Relaxed surfaces of CuPt2In2SbZr3 (Cm)

Miller indices refer to the conventional cell with roughly a = 14.8 Å, b = 4.5 Å, c = 6.3 Å, beta = 115.2°. A slab's termination, or an adsorbate's site, needn't be the most stable one. Unless it was free, the lattice is the bulk crystal's, which may come from another functional.

A (100) slab (2 Cu, 4 In, 4 Pt, 2 Sb and 6 Zr atoms), relaxed in r2SCAN with the first 6 atoms held:
18
Lattice="4.4788 0 0 0 6.3282 0 0 0 26.2699" pbc="T T F"
Pt 0 0.051 12
Zr 2.239 4.8 11.988
Sb 2.239 1.661 12.053
Cu 2.239 3.158 14.217
In 0 4.678 14.218
Zr 0 1.563 14.302
In 2.239 1.334 7.565
Zr 2.239 4.679 7.587
Cu 0 6.231 7.582
Zr 0 1.592 9.695
Pt 2.239 3.165 9.737
In 0 4.776 9.743
In 2.239 1.562 16.416
Zr 2.239 4.706 16.469
Pt 0 6.323 16.477
Zr 0 1.601 18.624
Pt 2.239 3.176 18.607
Sb 0 4.876 18.925

A (010) slab (5 Cu, 10 In, 10 Pt, 5 Sb and 15 Zr atoms), relaxed in r2SCAN:
45
Lattice="6.3282 0 0 -0.0038 13.434 0 0 0 23.9577" pbc="T T F"
Sb 4.714 11.275 7.37
In 4.876 2.197 7.491
In 4.788 6.693 7.461
Zr 1.525 2.136 7.552
Zr 1.533 6.767 7.563
Pt 0.049 9.013 7.589
Zr 1.631 11.24 7.598
Cu -0.001 13.394 7.576
Pt 0.122 4.448 7.698
Zr 4.7 0.029 9.713
Pt 3.132 2.224 9.714
Zr 4.793 4.467 9.742
Cu 3.162 6.711 9.727
Zr 4.764 8.937 9.684
Sb 1.709 4.543 9.786
In 1.645 8.91 9.77
Pt 3.163 11.191 9.761
In 1.484 13.423 9.775
Zr 1.568 2.179 11.979
In 4.772 2.191 11.979
Pt 0.032 4.473 11.979
In 4.65 6.721 11.979
Zr 1.523 6.765 11.979
Pt 6.308 8.967 11.979
Zr 1.585 11.19 11.979
Sb 4.801 11.249 11.979
Cu 6.291 13.418 11.979
Zr 4.7 0.029 14.244
Pt 3.132 2.224 14.244
Sb 1.709 4.543 14.172
Zr 4.793 4.467 14.216
Cu 3.162 6.711 14.23
In 1.645 8.91 14.188
Pt 3.163 11.191 14.197
In 1.484 13.423 14.183
Zr 4.764 8.937 14.273
Pt 0.122 4.448 16.259
Zr 1.525 2.136 16.406
Zr 1.533 6.767 16.395
Pt 0.049 9.013 16.368
Zr 1.631 11.24 16.359
Cu -0.001 13.394 16.381
In 4.876 2.197 16.467
In 4.788 6.693 16.497
Sb 4.714 11.275 16.588

A (100) slab (2 Cu, 4 In, 4 Pt, 2 Sb and 6 Zr atoms), relaxed in r2SCAN with the first 6 atoms held:
18
Lattice="4.4788 0 0 0 6.3282 0 0 0 26.2107" pbc="T T F"
Zr 0 1.574 11.928
Pt 2.239 3.154 11.994
In 0 4.777 11.963
Pt 0 0.048 14.229
Zr 2.239 4.796 14.217
Sb 2.239 1.657 14.282
Sb 0 4.904 7.408
Zr 0 1.618 7.63
Pt 2.239 3.13 7.633
Cu 0 6.296 9.739
In 2.239 1.453 9.781
Zr 2.239 4.686 9.764
In 0 4.612 16.39
Cu 2.239 3.132 16.452
Zr 0 1.539 16.568
Zr 2.239 4.692 18.596
Pt 0 6.184 18.569
In 2.239 1.492 18.748

A (201) slab (3 Cu, 6 In, 6 Pt, 3 Sb and 9 Zr atoms), relaxed in r2SCAN with the first 9 atoms held:
27
Lattice="4.4788 0 0 2.2394 11.627 0 0 0 24.2444" pbc="T T F"
Zr 2.239 1.268 11.156
Zr 4.479 5.128 11.26
Zr 2.239 9.081 11.267
Cu 4.479 0.015 12.147
Pt 4.479 7.753 12.126
Pt 2.239 3.832 12.162
Sb 4.479 2.488 13.049
In 4.479 10.401 13.025
In 2.239 6.446 13.089
Zr 4.479 2.58 7.713
Zr 2.239 6.406 7.715
Zr 4.479 10.33 7.743
Pt 2.239 1.296 8.381
Cu 4.479 5.171 8.427
Pt 2.239 8.994 8.429
In 2.239 3.92 9.39
Sb 4.479 7.65 9.404
In 2.239 11.62 9.451
Zr 4.479 7.741 14.864
Zr 2.239 3.928 14.952
Zr 2.239 11.561 14.964
Pt 4.479 2.585 15.715
Cu 2.239 6.477 15.792
Pt 4.479 10.308 15.794
In 4.479 5.22 16.476
In 2.239 1.301 16.597
Sb 2.239 8.938 16.584

A (11-1) slab (3 Cu, 6 In, 6 Pt, 3 Sb and 9 Zr atoms), relaxed in r2SCAN with the first 9 atoms held:
27
Lattice="7.7561 0 0 -3.8797 6.7142 0 0 0 24.2098" pbc="T T F"
In 0.011 0.059 11.156
In 3.841 2.228 11.215
Sb 0.014 4.395 11.24
Cu 1.277 2.254 12.106
Pt -2.579 4.48 12.105
Pt 1.272 6.679 12.139
Zr 2.535 0.037 13.02
Zr 2.649 4.46 13.012
Zr 6.432 2.208 13.054
In 2.585 4.519 7.732
In -1.337 6.704 7.728
Sb 6.489 2.187 7.774
Cu 7.74 0.026 8.46
Pt 3.893 2.24 8.465
Pt -0.012 4.472 8.549
Zr 1.337 2.217 9.316
Zr 5.125 4.518 9.326
Zr 1.277 6.697 9.358
In 1.299 2.298 14.788
In 5.13 4.478 14.854
Sb 1.31 6.633 14.896
Cu 2.573 4.486 15.828
Pt 2.581 0.01 15.855
Pt 6.444 2.225 15.872
Zr 0.038 0.001 16.537
Zr 3.841 2.275 16.523
Zr -0.032 4.436 16.55

A (40-1) slab (3 Cu, 6 In, 6 Pt, 3 Sb and 9 Zr atoms), relaxed in r2SCAN with the first 9 atoms held:
27
Lattice="4.4788 0 0 2.2394 11.6301 0 0 0 24.2796" pbc="T T F"
Zr 4.479 0.031 11.155
Zr 2.239 3.823 11.25
Zr 4.479 7.803 11.23
Pt 2.239 1.282 12.121
Cu 4.479 5.175 12.101
Pt 2.239 9.085 12.152
In 4.479 2.625 13.033
In 2.239 6.415 12.98
Sb 4.479 10.368 13.125
Zr 4.478 2.591 7.747
Zr 2.239 6.493 7.679
Zr 4.479 10.319 7.7
Cu 4.478 0.004 8.37
Pt 2.239 3.891 8.412
Pt 4.479 7.767 8.386
In 2.239 1.226 9.35
In 2.239 9.116 9.388
Sb 4.479 5.191 9.476
Zr 2.239 1.33 14.931
Zr 4.479 5.177 14.868
Zr 2.239 9.002 14.919
Pt 2.239 6.438 15.742
Cu 4.479 10.337 15.747
Pt 4.479 2.603 15.791
In 2.239 11.569 16.414
In 4.479 7.792 16.49
Sb 2.24 3.905 16.574

A (20-1) slab (3 Cu, 6 In, 6 Pt, 3 Sb and 9 Zr atoms), relaxed in r2SCAN with the first 13 atoms held:
27
Lattice="4.4788 0 0 2.2394 7.4257 0 0 0 31.7731" pbc="T T F"
In 2.239 0.664 12.231
Pt 2.239 3.396 12.825
Zr 2.239 6.129 13.224
Sb 4.479 4.034 14.303
Pt 4.479 6.743 14.682
Zr 2.239 1.957 15.173
In 4.479 0.037 16.136
Cu 4.479 2.715 16.58
Zr 4.479 5.432 17.115
In 2.239 3.362 17.955
Pt 2.239 6.094 18.549
Zr 4.479 1.401 18.948
Sb 4.479 6.732 20.027
Zr 2.239 3.11 8.01
Sb 4.479 1.189 8.5
Pt 4.479 4.167 8.932
Zr 4.479 6.786 9.394
In 2.239 4.841 10.458
Cu 4.479 0.032 10.882
Zr 4.479 2.743 11.368
Pt 2.239 2.005 20.419
Zr 2.239 4.64 20.873
In 4.479 2.827 21.955
Cu 4.479 5.439 22.283
Zr 2.239 0.695 22.827
In 2.239 6.004 23.574
Pt 4.479 1.185 24.132

A (10-1) slab (4 Cu, 8 In, 8 Pt, 4 Sb and 12 Zr atoms), relaxed in r2SCAN with the first 15 atoms held:
36
Lattice="4.4788 0 0 0 13.434 0 0 0 27.7145" pbc="T T F"
Zr 2.239 4.541 12.248
In 0 6.738 12.185
Zr 2.239 13.37 12.234
Sb 0 2.186 12.331
Zr 2.239 8.968 12.307
In 0 11.222 12.287
Cu 0 0.022 13.829
Pt 0 4.475 13.828
Pt 0 8.956 13.886
In 2.239 0.022 15.349
Zr 0 6.654 15.398
Zr 0 11.259 15.412
Zr 0 2.252 15.471
In 2.239 4.506 15.451
Sb 2.239 8.904 15.495
Pt 0 4.588 7.721
Cu 0 13.383 7.78
In 2.239 13.399 8.946
Sb 2.239 8.861 9.031
In 2.239 4.598 9.123
Zr 0 2.321 9.163
Zr 0 6.829 9.161
Zr 0 10.998 9.155
Pt 2.239 2.25 10.699
Cu 2.239 6.768 10.706
Pt 2.239 11.175 10.688
Pt 2.239 2.242 16.985
Cu 2.239 6.716 16.979
Pt 2.239 11.224 17.001
Zr 2.239 4.49 18.503
Zr 2.239 13.415 18.516
In 0 6.532 18.576
Zr 2.239 8.97 18.555
Sb 0 2.269 18.738
In 0 11.349 18.792
Pt 0 8.88 19.928

A (001) slab (3 Cu, 6 In, 6 Pt, 3 Sb and 9 Zr atoms), relaxed in r2SCAN with the first 13 atoms held:
27
Lattice="4.4788 0 0 2.2394 7.4241 0 0 0 31.7433" pbc="T T F"
Zr 4.479 5.351 11.746
Sb 2.239 7.345 12.792
Cu 2.239 4.749 13.225
Zr 2.239 2.086 13.721
In 4.479 4.101 14.6
Pt 4.479 1.353 15.122
Zr 2.239 6.067 15.661
In 2.239 0.69 16.603
Pt 4.479 5.383 17.085
Zr 4.479 2.656 17.471
Sb 2.239 4.649 18.518
Cu 2.239 2.054 18.951
Zr 4.479 6.815 19.446
Cu 2.239 7.408 7.639
Zr 2.239 4.738 8.195
In 4.479 6.796 8.805
Pt 4.479 3.98 9.381
Zr 4.479 1.341 9.935
In 2.239 3.362 10.912
Pt 2.239 0.643 11.368
In 4.479 1.404 20.287
Pt 2.24 6.098 20.841
Zr 2.241 3.377 21.429
In 4.48 5.333 22.367
Pt 4.48 2.622 22.723
Zr 2.242 7.357 23.164
Sb 2.24 1.602 24.092

A (310) slab (4 Cu, 8 In, 8 Pt, 4 Sb and 12 Zr atoms), relaxed in r2SCAN with the first 15 atoms held:
36
Lattice="6.3282 0 0 -3.166 9.5002 0 0 0 27.6849" pbc="T T F"
Zr -1.588 7.873 12.221
In 1.615 7.897 12.246
Sb 1.661 1.621 12.303
Zr 4.8 1.575 12.257
In 4.678 4.735 12.251
Zr 1.563 4.795 12.31
Pt 0.051 0 13.849
Cu 3.158 3.151 13.833
Pt -0.008 6.336 13.851
In 4.678 1.568 15.417
In 1.615 4.73 15.413
Zr 4.74 4.705 15.388
Zr 1.634 7.908 15.424
Zr 1.563 1.628 15.477
Sb -1.505 7.954 15.47
Cu 6.255 0.036 7.733
Pt 0.081 6.218 7.818
In 4.695 1.673 8.915
In -1.675 7.911 8.968
Zr 1.665 1.629 9.105
Sb 1.811 4.654 9.097
Zr -1.541 4.685 9.181
Zr 1.507 7.92 9.2
Pt 3.141 0.015 10.687
Pt 0.045 3.145 10.723
Cu 3.168 6.317 10.687
Pt 0.012 3.167 16.992
Pt 3.192 6.332 16.973
Cu -0.005 9.484 17.004
Zr 4.747 1.599 18.519
Zr 1.642 4.735 18.515
Zr -1.595 7.882 18.588
In 1.739 1.655 18.704
Sb -1.556 4.759 18.735
In 1.426 7.812 18.681
Pt 3.151 9.488 19.914

A (51-2) slab (5 Cu, 10 In, 10 Pt, 5 Sb and 15 Zr atoms), relaxed in r2SCAN with the first 9 atoms held:
45
Lattice="7.7561 0 0 -0.0032 10.9675 0 0 0 24.0927" pbc="T T F"
Cu 3.864 0.008 12.02
In 6.428 0.899 12.045
Pt 6.47 3.664 12.032
Zr 6.411 6.405 12
In 3.887 8.269 11.976
Zr 3.942 2.758 12.053
Sb 1.308 4.529 12.117
Pt 1.272 7.287 12.071
Zr 1.259 10.027 12.067
In 1.116 4.591 7.52
Sb 3.976 8.186 7.476
In 6.352 1.07 7.571
Zr 3.863 2.765 7.638
Zr 6.434 6.445 7.628
Cu 6.367 3.733 7.659
Pt 1.26 7.331 7.66
Zr 1.361 9.985 7.658
Pt 3.808 0.06 7.75
Zr 7.709 2.76 9.757
Pt 2.57 3.649 9.802
In 5.166 4.643 9.774
Zr 2.574 6.399 9.79
Cu 5.135 7.33 9.792
In 7.68 8.196 9.84
Zr 5.205 10.036 9.791
Pt 0.012 10.949 9.763
Sb 2.575 0.914 9.932
In 2.563 0.969 14.179
In 5.114 4.585 14.246
Zr 7.703 2.698 14.331
Cu 2.58 3.66 14.257
Zr 2.619 6.421 14.309
Pt 5.168 7.323 14.309
Sb -0.003 8.202 14.327
Zr 5.127 10.096 14.296
Pt 7.734 10.945 14.303
Zr 3.897 2.73 16.341
Pt 3.821 0.038 16.407
Pt 6.44 3.651 16.424
Zr 6.545 6.343 16.434
Cu 1.25 7.37 16.403
In 1.325 4.631 16.525
In 3.723 8.28 16.538
Zr 1.261 10.085 16.5
Sb 6.496 0.846 16.741

A (11-2) slab (5 Cu, 10 In, 10 Pt, 5 Sb and 15 Zr atoms), relaxed in r2SCAN with the first 18 atoms held:
45
Lattice="7.7545 0 0 2.587 9.6739 0 0 0 27.7124" pbc="T T F"
Sb 3.956 3.101 11.833
Pt 2.608 5.506 11.821
Zr 9.061 7.918 11.826
In 7.709 1.058 12.576
Cu 6.442 3.449 12.626
Zr 5.218 5.912 12.599
Pt 2.585 1.388 13.466
Zr 1.236 3.775 13.48
In 6.453 8.612 13.504
Zr 5.18 1.701 14.363
Sb 2.663 6.557 14.371
Pt 9.069 8.963 14.359
In 6.415 4.514 15.114
Zr 3.925 9.369 15.137
Cu 5.148 6.905 15.163
In 2.573 2.394 16.042
Pt 9.046 4.845 16.004
Zr 7.698 7.232 16.018
In 5.176 3.892 7.604
Cu 3.97 6.182 7.655
In 1.279 1.775 8.539
Pt 7.722 4.206 8.493
Zr 6.541 6.686 8.519
Sb 7.824 9.329 9.15
Pt 3.863 2.127 9.333
Zr 2.573 4.496 9.26
Zr 6.494 2.406 10.021
In 3.808 7.344 10.011
Cu 10.3 9.666 10.081
Zr 2.554 0.306 10.918
In 7.751 5.146 11.022
Pt 6.477 7.595 10.952
Sb 6.573 0.375 16.903
Pt 5.2 2.728 16.86
Zr 3.92 5.146 16.887
In 5.14 8.078 17.61
Cu 1.287 0.769 17.773
Zr 7.761 3.228 17.754
Zr 3.844 1.087 18.56
In 9.114 5.821 18.62
Pt 7.74 8.367 18.577
Zr 2.566 8.6 19.236
Pt 3.934 6.272 19.27
Sb 5.184 3.662 19.509
Zr 6.537 6.331 19.759

A (112) slab (5 Cu, 10 In, 10 Pt, 5 Sb and 15 Zr atoms), relaxed in r2SCAN with the first 9 atoms held:
45
Lattice="7.7545 0 0 0.0063 10.9675 0 0 0 24.0434" pbc="T T F"
Pt 3.878 0.005 12.016
In 1.248 0.954 11.985
Cu 1.274 3.66 12.029
Zr 1.344 6.409 11.977
Zr 3.823 2.745 12.05
Sb 6.543 4.525 12.051
Pt 6.488 7.283 12.058
In 3.873 8.207 12.06
Zr 6.48 10.023 12.066
Sb 3.938 8.181 7.408
In 1.334 0.918 7.489
Zr 3.873 2.696 7.626
Pt 1.374 3.718 7.642
In 6.591 4.737 7.579
Zr 1.334 6.498 7.567
Cu 6.489 7.353 7.632
Pt 3.964 0.026 7.744
Zr 6.472 9.994 7.67
Zr 0.065 2.738 9.69
Cu 0.001 0.002 9.793
Pt 5.188 3.625 9.791
Zr 5.165 6.399 9.811
Pt 2.583 7.327 9.77
In 7.729 8.262 9.774
Zr 2.572 10.047 9.789
Sb 5.291 0.894 9.864
In 2.604 4.583 9.862
In 2.554 4.638 14.184
Sb 0.153 8.217 14.228
Zr 2.612 10.097 14.232
In 5.155 0.893 14.284
Zr 0.01 2.694 14.328
Pt 5.152 3.66 14.293
Zr 5.148 6.413 14.32
Cu 2.594 7.311 14.281
Pt 7.759 10.957 14.288
Pt 6.555 7.428 16.317
Cu 3.873 0.012 16.435
Zr 3.824 2.668 16.351
Pt 1.335 3.653 16.412
Zr 1.299 6.339 16.473
In 3.95 8.34 16.454
Zr 6.444 10.137 16.493
In 6.525 4.652 16.575
Sb 1.316 0.823 16.682
